Relaxed surfaces of FeGe2 (I4/mcm)

Miller indices refer to the conventional cell with roughly a = 5.9 Å, c = 5.0 Å. A slab's termination, or an adsorbate's site, needn't be the most stable one. Unless it was free, the lattice is the bulk crystal's, which may come from another functional.

A (110) slab (8 Fe and 16 Ge atoms), relaxed in RPBE with the first 10 atoms held:
24
Lattice="4.9811 0 0 0 8.4447 0 0 0 21.2689" pbc="T T F"
Ge 2.491 0.795 9.977
Ge 2.491 3.427 9.977
Ge 0 5.018 9.977
Ge 0 7.649 9.977
Ge 0 2.111 11.292
Ge 2.491 6.334 11.292
Fe 1.245 0 12.088
Fe 3.736 0 12.088
Fe 1.245 4.222 12.088
Fe 3.736 4.222 12.088
Ge 2.491 2.111 7.057
Ge 0 6.334 7.057
Fe 1.245 0 7.934
Fe 3.736 0 7.934
Fe 1.245 4.222 7.934
Fe 3.736 4.222 7.934
Ge 0 2.111 8.048
Ge 2.491 6.334 8.048
Ge 2.491 2.111 12.877
Ge 0 6.334 12.877
Ge 0 0.735 14.272
Ge 0 3.488 14.272
Ge 2.491 4.957 14.272
Ge 2.491 7.71 14.272

A (110) slab (8 Fe and 16 Ge atoms), relaxed in RPBE with the first 12 atoms held:
24
Lattice="4.9811 0 0 0 8.4447 0 0 0 21.2689" pbc="T T F"
Ge 2.491 2.111 5.807
Ge 0 6.334 5.807
Fe 1.245 0 6.684
Fe 3.736 0 6.684
Fe 1.245 4.222 6.684
Fe 3.736 4.222 6.684
Ge 0 2.111 6.798
Ge 2.491 6.334 6.798
Ge 2.491 0.795 8.727
Ge 2.491 3.427 8.727
Ge 0 5.018 8.727
Ge 0 7.649 8.727
Ge 0 2.111 10.564
Ge 2.491 6.334 10.564
Fe 1.245 0 10.792
Fe 3.736 0 10.792
Fe 1.245 4.222 10.792
Fe 3.736 4.222 10.792
Ge 2.491 2.111 11.852
Ge 0 6.334 11.852
Ge 0 0.668 13.131
Ge 0 3.554 13.131
Ge 2.491 4.89 13.131
Ge 2.491 7.777 13.131

A (110) slab with C added as an adsorbate (1 C, 8 Fe and 16 Ge atoms, net moment 0.8 μB), relaxed in RPBE with the first 12 atoms held:
25
Lattice="4.9811 0 0 0 8.4447 0 0 0 21.2689" pbc="T T F"
Ge 0 0.735 5.747
Ge 0 3.488 5.747
Ge 2.491 4.957 5.747
Ge 2.491 7.71 5.747
Ge 2.491 2.111 7.142
Ge 0 6.334 7.142
Fe 1.245 0 7.931
Fe 3.736 0 7.931
Fe 1.245 4.222 7.931
Fe 3.736 4.222 7.931
Ge 0 2.111 8.727
Ge 2.491 6.334 8.727
Ge 2.491 0.793 9.97
Ge 2.491 3.423 9.972
Ge 0 5.043 10.035
Ge 0 7.609 10.055
Ge 0 2.152 11.487
Ge 2.491 6.378 11.825
Fe 1.256 0.068 12.03
Fe 3.725 0.068 12.03
Fe 1.265 4.213 12.078
Fe 3.716 4.213 12.078
Ge 2.491 2.137 12.798
C 0 5.019 13.077
Ge 0 6.99 13.393

A (110) slab with O added as an adsorbate (8 Fe, 16 Ge and 1 O atoms, net moment 1.1 μB), relaxed in RPBE with the first 12 atoms held:
25
Lattice="4.9811 0 0 0 8.4447 0 0 0 21.2689" pbc="T T F"
Ge 0 0.735 5.747
Ge 0 3.488 5.747
Ge 2.491 4.957 5.747
Ge 2.491 7.71 5.747
Ge 2.491 2.111 7.142
Ge 0 6.334 7.142
Fe 1.245 0 7.931
Fe 3.736 0 7.931
Fe 1.245 4.222 7.931
Fe 3.736 4.222 7.931
Ge 0 2.111 8.727
Ge 2.491 6.334 8.727
Ge 2.49 0.804 9.993
Ge 2.491 3.39 10.04
Ge 0 5.052 9.964
Ge 0 7.652 10.01
Ge 2.49 6.359 11.49
Ge 4.98 2.19 11.631
Fe 1.231 4.28 12
Fe 3.75 4.281 11.999
Fe 1.213 0.017 12.075
Fe 3.767 0.017 12.075
Ge 0 6.331 12.851
O 2.489 0.846 13.273
Ge 2.493 2.747 13.315

A (110) slab with O added as an adsorbate (8 Fe, 16 Ge and 1 O atoms, net moment 0.1 μB), relaxed in RPBE with the first 12 atoms held:
25
Lattice="4.9811 0 0 0 8.4447 0 0 0 21.2689" pbc="T T F"
Ge 2.491 2.111 5.807
Ge 0 6.334 5.807
Fe 1.245 0 6.684
Fe 3.736 0 6.684
Fe 1.245 4.222 6.684
Fe 3.736 4.222 6.684
Ge 0 2.111 6.798
Ge 2.491 6.334 6.798
Ge 2.491 0.795 8.727
Ge 2.491 3.427 8.727
Ge 0 5.018 8.727
Ge 0 7.649 8.727
Ge 4.967 2.12 10.491
Ge 2.505 6.325 10.493
Fe 1.245 0.001 10.839
Fe 3.736 0 10.801
Fe 1.245 4.223 10.772
Fe 3.736 4.222 10.834
Ge 2.421 2.157 11.778
Ge 0.069 6.289 11.778
Ge 4.87 0.788 13.2
Ge 0.017 3.564 13.164
Ge 2.472 4.88 13.164
Ge 2.6 7.656 13.202
O 1.244 0.001 14.194

A (110) slab (8 Fe and 16 Ge atoms), relaxed in RPBE with the first 12 atoms held:
24
Lattice="4.9811 0 0 0 8.4447 0 0 0 21.2689" pbc="T T F"
Ge 0 0.735 5.747
Ge 0 3.488 5.747
Ge 2.491 4.957 5.747
Ge 2.491 7.71 5.747
Ge 2.491 2.111 7.142
Ge 0 6.334 7.142
Fe 1.245 0 7.931
Fe 3.736 0 7.931
Fe 1.245 4.222 7.931
Fe 3.736 4.222 7.931
Ge 0 2.111 8.727
Ge 2.491 6.334 8.727
Ge 2.491 0.821 10.051
Ge 2.491 3.402 10.051
Ge 0 5.042 10.052
Ge 0 7.622 10.051
Ge 0 2.11 12.005
Ge 2.491 6.333 12
Fe 1.245 -0.001 12.089
Fe 3.736 -0.001 12.089
Fe 1.245 4.221 12.091
Fe 3.736 4.221 12.091
Ge 2.491 2.111 12.972
Ge 0 6.332 12.967
